Relaxed structures from a DFT study of gaseous IF4; name: iodine tetrafluoride

They can include metastable forms and fragments. An ion may have rearranged or come apart. Learned potentials proposed many of the starting structures.

The neutral form of IF4 (4 F and 1 I atoms, doublet), relaxed in ωB97X-D3(BJ):
5
pbc="F F F"
I -0.145 0.174 0.081
F -1.016 -1.34 0.875
F -1.044 -0.232 -1.563
F 1.12 0.144 1.522
F 1.085 1.254 -0.916

The cation of IF4 (4 F and 1 I atoms, charge +1, singlet), relaxed in ωB97X-D3(BJ):
5
pbc="F F F"
I -0.334 0.399 0.19
F -0.436 -1.369 0.474
F -1.221 0.031 -1.377
F 0.879 0.384 1.573
F 1.112 0.554 -0.86

The anion of IF4 (4 F and 1 I atoms, charge -1, singlet), relaxed in ωB97X-D3(BJ):
5
pbc="F F F"
I 0 0 0
F -0.776 -1.684 0.794
F -1.173 -0.227 -1.625
F 1.173 0.226 1.625
F 0.775 1.684 -0.794
